Relaxed crystal structures

InGaSb2 (Pmc21), relaxed in r2SCAN+rVV10:
{"group": "Pmc2_1", "cell": {"a": 4.436, "b": 7.721, "c": 7.341}, "sites": [["In", "2a", 0, 0.3298, 0], ["Ga", "2b", 0.5, 0.8376, -0.0027], ["Sb", "2a", 0, 0.3219, 0.3845], ["Sb", "2b", 0.5, 0.8463, 0.3596]]}

InAlSb2 (Pmc21), relaxed in r2SCAN+rVV10:
{"group": "Pmc2_1", "cell": {"a": 4.457, "b": 7.736, "c": 7.363}, "sites": [["In", "2a", 0, 0.3299, 0], ["Al", "2b", 0.5, 0.836, -0.0025], ["Sb", "2a", 0, 0.3229, 0.3836], ["Sb", "2b", 0.5, 0.8458, 0.3604]]}

InGaAs2 (Pmc21), relaxed in r2SCAN+rVV10:
{"group": "Pmc2_1", "cell": {"a": 4.119, "b": 7.179, "c": 6.814}, "sites": [["In", "2a", 0, 0.3291, 0], ["Ga", "2b", 0.5, 0.8382, -0.0024], ["As", "2a", 0, 0.3206, 0.3863], ["As", "2b", 0.5, 0.8484, 0.3583]]}

InGaAs2 (Pna21), relaxed in r2SCAN+rVV10:
{"group": "Pna2_1", "cell": {"a": 7.14, "b": 8.276, "c": 6.806}, "sites": [["Ga", "4a", 0.079, 0.1259, 0], ["In", "4a", 0.0868, 0.6239, 0.0004], ["As", "4a", 0.0708, 0.1133, 0.3608], ["As", "4a", 0.0953, 0.6368, 0.3873]]}

InGaAs2 (Pmn21), relaxed in r2SCAN+rVV10:
{"group": "Pmn2_1", "cell": {"a": 4.123, "b": 7.199, "c": 6.79}, "sites": [["In", "2a", 0, 0.089, 0], ["Ga", "2a", 0, 0.4222, 0.4997], ["As", "2a", 0, 0.1017, 0.3847], ["As", "2a", 0, 0.432, 0.8651]]}

CuInTe2 (Pmc21), relaxed in r2SCAN+rVV10:
{"group": "Pmc2_1", "cell": {"a": 4.374, "b": 7.56, "c": 7.214}, "sites": [["In", "2a", 0, 0.3359, 0], ["Cu", "2b", 0.5, 0.8329, 0.001], ["Te", "2a", 0, 0.3089, 0.3894], ["Te", "2b", 0.5, 0.8539, 0.357]]}

InGaAs2 (Pmc21), relaxed in r2SCAN:
{"group": "Pmc2_1", "cell": {"a": 4.138, "b": 7.209, "c": 6.839}, "sites": [["In", "2a", 0, 0.3291, 0], ["Ga", "2b", 0.5, 0.8383, -0.0025], ["As", "2a", 0, 0.3206, 0.3864], ["As", "2b", 0.5, 0.8483, 0.3586]]}

InGaAs2 (I-42d), relaxed in r2SCAN+rVV10:
{"group": "I-42d", "cell": {"a": 5.875, "c": 11.654}, "sites": [["In", "4a", 0, 0, 0], ["Ga", "4b", 0, 0, 0.5], ["As", "8d", 0.2757, 0.25, 0.125]]}
